Relaxed structures from a DFT study of O at the Σ9 (111)/(-1-15)[1-10] asymmetric tilt grain boundary in fcc Cu

They can include metastable forms and reference structures, such as a clean host or a free molecule. Learned potentials proposed many of the starting structures, and made any amorphous part.

A slab (Cu216O), relaxed in r2SCAN with the first 36 atoms held:
217
Lattice="7.5851 0 0 0 13.1378 0 0 0 36.36" pbc="T T F"
Cu 0.634 2.524 16.839
Cu 3.162 2.524 16.839
Cu 5.69 2.524 16.839
Cu 1.898 9.424 17.022
Cu 4.426 9.424 17.022
Cu 6.955 9.424 17.022
Cu 0.634 4.901 17.358
Cu 3.162 4.901 17.358
Cu 5.69 4.901 17.358
Cu 0.634 11.555 17.568
Cu 3.162 11.555 17.568
Cu 5.69 11.555 17.568
Cu 1.898 0.599 17.704
Cu 4.426 0.599 17.704
Cu 6.955 0.599 17.704
Cu 0.634 7.413 17.713
Cu 3.162 7.413 17.713
Cu 5.69 7.413 17.713
Cu 1.898 3.541 19.184
Cu 4.426 3.541 19.184
Cu 6.955 3.541 19.184
Cu 0.634 10.026 19.457
Cu 3.162 10.026 19.457
Cu 5.69 10.026 19.457
Cu 0.634 1.389 19.61
Cu 3.162 1.389 19.61
Cu 5.69 1.389 19.61
Cu 0.634 5.734 19.612
Cu 3.162 5.734 19.612
Cu 5.69 5.734 19.612
Cu 1.898 12.249 19.642
Cu 4.426 12.249 19.642
Cu 6.955 12.249 19.642
Cu 1.898 7.91 19.709
Cu 4.426 7.91 19.709
Cu 6.955 7.91 19.709
O 1.916 6.583 5.495
Cu 0.589 5.678 6.436
Cu 3.242 5.676 6.435
Cu 1.917 11.909 6.492
Cu 4.446 11.909 6.499
Cu 6.973 11.909 6.499
Cu 5.708 5.69 6.556
Cu 1.915 8.055 6.675
Cu 4.474 7.954 6.829
Cu 6.939 7.955 6.828
Cu 1.918 1.247 7.054
Cu 4.447 1.257 7.055
Cu 6.974 1.256 7.055
Cu 1.916 3.755 7.64
Cu 4.431 3.775 7.617
Cu 6.985 3.774 7.618
Cu 0.654 10.072 7.583
Cu 3.18 10.072 7.583
Cu 5.71 10.07 7.59
Cu 0.652 12.7 8.401
Cu 3.18 12.7 8.401
Cu 5.709 12.704 8.402
Cu 1.915 6.158 8.51
Cu 4.424 6.156 8.526
Cu 6.99 6.156 8.527
Cu 0.651 2.045 9.023
Cu 3.181 2.044 9.023
Cu 5.709 2.057 9.017
Cu 1.917 8.545 9.093
Cu 4.444 8.556 9.155
Cu 6.976 8.555 9.156
Cu 1.915 10.964 9.698
Cu 4.444 10.967 9.697
Cu 6.97 10.967 9.698
Cu 0.65 4.423 9.77
Cu 3.176 4.423 9.77
Cu 5.705 4.418 9.787
Cu 1.913 0.303 10.437
Cu 4.443 0.309 10.434
Cu 6.97 0.309 10.434
Cu 0.655 6.887 10.557
Cu 3.172 6.887 10.556
Cu 5.706 6.878 10.557
Cu 1.911 2.717 11.119
Cu 4.437 2.717 11.122
Cu 6.97 2.718 11.121
Cu 0.655 9.292 11.171
Cu 3.168 9.292 11.171
Cu 5.704 9.295 11.178
Cu 1.908 5.151 11.831
Cu 4.434 5.153 11.831
Cu 6.968 5.153 11.831
Cu 0.642 11.702 11.758
Cu 3.174 11.703 11.757
Cu 5.7 11.709 11.758
Cu 0.645 1.031 12.514
Cu 3.171 1.032 12.514
Cu 5.7 1.037 12.512
Cu 1.908 7.618 12.65
Cu 4.436 7.621 12.646
Cu 6.965 7.621 12.646
Cu 0.642 3.455 13.189
Cu 3.17 3.455 13.188
Cu 5.698 3.457 13.188
Cu 1.905 10.007 13.23
Cu 4.433 10.007 13.228
Cu 6.961 10.009 13.228
Cu 1.902 12.429 13.776
Cu 4.431 12.432 13.776
Cu 6.959 12.434 13.776
Cu 0.639 5.859 13.871
Cu 3.167 5.858 13.871
Cu 5.696 5.86 13.868
Cu 1.904 1.812 14.597
Cu 4.432 1.813 14.597
Cu 6.961 1.813 14.596
Cu 0.639 8.383 14.804
Cu 3.168 8.384 14.803
Cu 5.697 8.383 14.803
Cu 1.901 4.143 15.296
Cu 4.43 4.144 15.295
Cu 6.957 4.144 15.295
Cu 0.632 10.783 15.257
Cu 3.163 10.784 15.256
Cu 5.69 10.783 15.257
Cu 0.638 0.058 15.726
Cu 3.166 0.057 15.726
Cu 5.695 0.059 15.726
Cu 1.901 6.535 15.862
Cu 4.428 6.536 15.86
Cu 6.957 6.535 15.86
Cu 0.642 2.892 21.511
Cu 3.17 2.892 21.511
Cu 5.699 2.892 21.511
Cu 1.905 0.659 21.645
Cu 4.434 0.659 21.646
Cu 6.962 0.659 21.646
Cu 1.905 5.022 21.621
Cu 4.433 5.022 21.62
Cu 6.961 5.022 21.62
Cu 1.906 9.426 21.643
Cu 4.434 9.426 21.643
Cu 6.962 9.426 21.642
Cu 0.64 7.207 21.716
Cu 3.168 7.207 21.716
Cu 5.697 7.207 21.716
Cu 0.641 11.579 21.663
Cu 3.169 11.579 21.663
Cu 5.698 11.579 21.663
Cu 1.914 2.145 23.637
Cu 4.442 2.145 23.638
Cu 6.971 2.145 23.637
Cu 0.649 4.311 23.671
Cu 3.177 4.311 23.672
Cu 5.705 4.311 23.671
Cu 1.912 6.49 23.739
Cu 4.441 6.49 23.739
Cu 6.969 6.489 23.739
Cu 0.649 8.694 23.723
Cu 3.178 8.694 23.724
Cu 5.706 8.695 23.723
Cu 1.913 10.879 23.722
Cu 4.441 10.879 23.723
Cu 6.969 10.879 23.722
Cu 0.649 13.074 23.698
Cu 3.177 13.074 23.699
Cu 5.705 13.074 23.699
Cu 0.649 1.408 25.727
Cu 3.177 1.408 25.727
Cu 5.706 1.407 25.727
Cu 1.913 3.589 25.739
Cu 4.442 3.589 25.739
Cu 6.97 3.589 25.739
Cu 0.649 5.768 25.782
Cu 3.177 5.768 25.782
Cu 5.706 5.768 25.782
Cu 1.913 7.963 25.787
Cu 4.442 7.963 25.787
Cu 6.97 7.962 25.787
Cu 0.648 10.155 25.784
Cu 3.177 10.155 25.784
Cu 5.705 10.155 25.784
Cu 1.913 12.349 25.768
Cu 4.441 12.35 25.768
Cu 6.97 12.349 25.768
Cu 1.924 0.682 27.801
Cu 4.452 0.683 27.801
Cu 6.98 0.682 27.801
Cu 0.658 2.867 27.799
Cu 3.187 2.867 27.799
Cu 5.715 2.867 27.799
Cu 1.923 5.049 27.829
Cu 4.451 5.049 27.829
Cu 6.979 5.049 27.829
Cu 0.659 7.24 27.842
Cu 3.188 7.24 27.842
Cu 5.716 7.24 27.842
Cu 1.923 9.431 27.841
Cu 4.451 9.431 27.841
Cu 6.979 9.431 27.841
Cu 0.659 11.624 27.828
Cu 3.187 11.624 27.828
Cu 5.716 11.624 27.828
Cu 1.928 2.14 29.846
Cu 4.456 2.14 29.847
Cu 6.984 2.14 29.846
Cu 0.663 4.322 29.864
Cu 3.191 4.322 29.864
Cu 5.719 4.322 29.864
Cu 1.928 6.512 29.88
Cu 4.456 6.512 29.881
Cu 6.984 6.512 29.88
Cu 0.663 8.705 29.883
Cu 3.191 8.705 29.883
Cu 5.72 8.705 29.883
Cu 1.927 10.9 29.874
Cu 4.456 10.9 29.873
Cu 6.984 10.9 29.873
Cu 0.664 13.092 29.852
Cu 3.192 13.093 29.852
Cu 5.721 13.093 29.852

A slab (Cu216O), relaxed in r2SCAN with the first 36 atoms held:
217
Lattice="7.5851 0 0 0 13.1378 0 0 0 36.36" pbc="T T F"
Cu 0.634 2.524 16.839
Cu 3.162 2.524 16.839
Cu 5.69 2.524 16.839
Cu 1.898 9.424 17.022
Cu 4.426 9.424 17.022
Cu 6.955 9.424 17.022
Cu 0.634 4.901 17.358
Cu 3.162 4.901 17.358
Cu 5.69 4.901 17.358
Cu 0.634 11.555 17.568
Cu 3.162 11.555 17.568
Cu 5.69 11.555 17.568
Cu 1.898 0.599 17.704
Cu 4.426 0.599 17.704
Cu 6.955 0.599 17.704
Cu 0.634 7.413 17.713
Cu 3.162 7.413 17.713
Cu 5.69 7.413 17.713
Cu 1.898 3.541 19.184
Cu 4.426 3.541 19.184
Cu 6.955 3.541 19.184
Cu 0.634 10.026 19.457
Cu 3.162 10.026 19.457
Cu 5.69 10.026 19.457
Cu 0.634 1.389 19.61
Cu 3.162 1.389 19.61
Cu 5.69 1.389 19.61
Cu 0.634 5.734 19.612
Cu 3.162 5.734 19.612
Cu 5.69 5.734 19.612
Cu 1.898 12.249 19.642
Cu 4.426 12.249 19.642
Cu 6.955 12.249 19.642
Cu 1.898 7.91 19.709
Cu 4.426 7.91 19.709
Cu 6.955 7.91 19.709
O 0.652 2.611 6.543
Cu 0.649 5.845 6.498
Cu 3.188 5.793 6.522
Cu 5.697 5.792 6.522
Cu 1.915 11.875 6.506
Cu 4.445 11.91 6.504
Cu 6.974 11.874 6.504
Cu 1.92 7.974 6.802
Cu 4.44 7.974 6.801
Cu 6.963 7.975 6.804
Cu 1.944 1.227 6.977
Cu 6.944 1.225 6.977
Cu 4.444 1.25 7.062
Cu 1.928 3.804 7.539
Cu 6.953 3.8 7.539
Cu 4.441 3.804 7.622
Cu 0.653 10.058 7.597
Cu 3.186 10.065 7.593
Cu 5.704 10.062 7.591
Cu 0.651 12.701 8.402
Cu 3.165 12.721 8.389
Cu 5.724 12.721 8.389
Cu 1.913 6.16 8.533
Cu 4.443 6.182 8.544
Cu 6.972 6.16 8.532
Cu 3.169 2.053 9.01
Cu 5.713 2.052 9.009
Cu 0.649 2.006 9.088
Cu 1.921 8.552 9.16
Cu 4.447 8.558 9.161
Cu 6.971 8.554 9.161
Cu 3.163 4.415 9.746
Cu 5.717 4.414 9.747
Cu 1.913 10.962 9.698
Cu 4.442 10.981 9.682
Cu 6.97 10.964 9.699
Cu 0.648 4.401 9.752
Cu 1.918 0.298 10.439
Cu 4.439 0.305 10.431
Cu 6.962 0.298 10.439
Cu 0.65 6.883 10.566
Cu 3.178 6.884 10.572
Cu 5.706 6.884 10.573
Cu 1.914 2.718 11.121
Cu 4.437 2.716 11.108
Cu 6.96 2.718 11.122
Cu 0.647 9.295 11.188
Cu 3.179 9.3 11.185
Cu 5.702 9.301 11.185
Cu 1.904 5.146 11.825
Cu 4.436 5.14 11.813
Cu 6.967 5.146 11.825
Cu 0.642 11.705 11.761
Cu 3.172 11.706 11.76
Cu 5.697 11.706 11.759
Cu 0.642 1.033 12.516
Cu 3.173 1.034 12.514
Cu 5.697 1.034 12.513
Cu 1.91 7.62 12.652
Cu 4.437 7.622 12.658
Cu 6.964 7.618 12.652
Cu 0.64 3.452 13.188
Cu 3.17 3.454 13.186
Cu 5.697 3.453 13.186
Cu 1.905 10.01 13.235
Cu 4.432 10.013 13.235
Cu 6.96 10.008 13.236
Cu 1.902 12.433 13.777
Cu 4.43 12.433 13.778
Cu 6.958 12.433 13.778
Cu 0.639 5.856 13.868
Cu 3.169 5.852 13.865
Cu 5.694 5.853 13.864
Cu 1.904 1.813 14.599
Cu 4.432 1.812 14.598
Cu 6.96 1.813 14.599
Cu 0.639 8.383 14.806
Cu 3.168 8.383 14.805
Cu 5.696 8.385 14.806
Cu 1.9 4.143 15.294
Cu 4.429 4.141 15.294
Cu 6.958 4.143 15.295
Cu 0.632 10.784 15.258
Cu 3.16 10.784 15.26
Cu 5.689 10.786 15.259
Cu 0.637 0.058 15.728
Cu 3.166 0.058 15.727
Cu 5.694 0.059 15.727
Cu 1.901 6.535 15.859
Cu 4.428 6.534 15.859
Cu 6.955 6.533 15.859
Cu 0.639 2.888 21.512
Cu 3.167 2.888 21.512
Cu 5.696 2.888 21.512
Cu 1.903 0.655 21.645
Cu 4.431 0.655 21.645
Cu 6.96 0.655 21.645
Cu 1.902 5.018 21.62
Cu 4.431 5.018 21.62
Cu 6.959 5.018 21.619
Cu 1.904 9.422 21.643
Cu 4.432 9.422 21.643
Cu 6.96 9.422 21.643
Cu 0.638 7.202 21.715
Cu 3.167 7.202 21.716
Cu 5.695 7.202 21.715
Cu 0.639 11.575 21.662
Cu 3.167 11.575 21.662
Cu 5.696 11.575 21.662
Cu 1.91 2.138 23.639
Cu 4.439 2.138 23.638
Cu 6.967 2.138 23.638
Cu 0.645 4.304 23.67
Cu 3.173 4.304 23.671
Cu 5.702 4.304 23.67
Cu 1.908 6.483 23.738
Cu 4.437 6.483 23.738
Cu 6.965 6.483 23.738
Cu 0.645 8.688 23.723
Cu 3.174 8.688 23.722
Cu 5.702 8.688 23.722
Cu 1.909 10.873 23.722
Cu 4.438 10.873 23.722
Cu 6.966 10.873 23.722
Cu 0.645 13.068 23.698
Cu 3.174 13.067 23.698
Cu 5.702 13.067 23.698
Cu 0.644 1.399 25.728
Cu 3.172 1.399 25.727
Cu 5.701 1.399 25.727
Cu 1.908 3.581 25.739
Cu 4.436 3.58 25.738
Cu 6.965 3.58 25.738
Cu 0.644 5.759 25.781
Cu 3.172 5.759 25.781
Cu 5.701 5.759 25.781
Cu 1.909 7.954 25.786
Cu 4.437 7.954 25.786
Cu 6.965 7.954 25.786
Cu 0.644 10.146 25.783
Cu 3.172 10.146 25.783
Cu 5.7 10.146 25.783
Cu 1.908 12.341 25.767
Cu 4.436 12.341 25.768
Cu 6.965 12.341 25.768
Cu 1.917 0.672 27.801
Cu 4.446 0.672 27.801
Cu 6.974 0.672 27.801
Cu 0.652 2.857 27.799
Cu 3.18 2.857 27.799
Cu 5.709 2.857 27.799
Cu 1.916 5.039 27.828
Cu 4.445 5.039 27.827
Cu 6.973 5.039 27.828
Cu 0.653 7.23 27.84
Cu 3.181 7.229 27.841
Cu 5.71 7.229 27.841
Cu 1.916 9.421 27.84
Cu 4.445 9.421 27.84
Cu 6.973 9.421 27.84
Cu 0.653 11.614 27.827
Cu 3.181 11.614 27.827
Cu 5.709 11.614 27.827
Cu 1.921 2.129 29.846
Cu 4.449 2.128 29.846
Cu 6.977 2.128 29.846
Cu 0.656 4.311 29.863
Cu 3.184 4.311 29.863
Cu 5.713 4.311 29.863
Cu 1.921 6.501 29.88
Cu 4.449 6.501 29.879
Cu 6.978 6.5 29.879
Cu 0.656 8.694 29.882
Cu 3.185 8.694 29.882
Cu 5.713 8.694 29.882
Cu 1.921 10.888 29.872
Cu 4.449 10.888 29.872
Cu 6.977 10.888 29.872
Cu 0.657 13.081 29.851
Cu 3.186 13.081 29.851
Cu 5.714 13.081 29.852
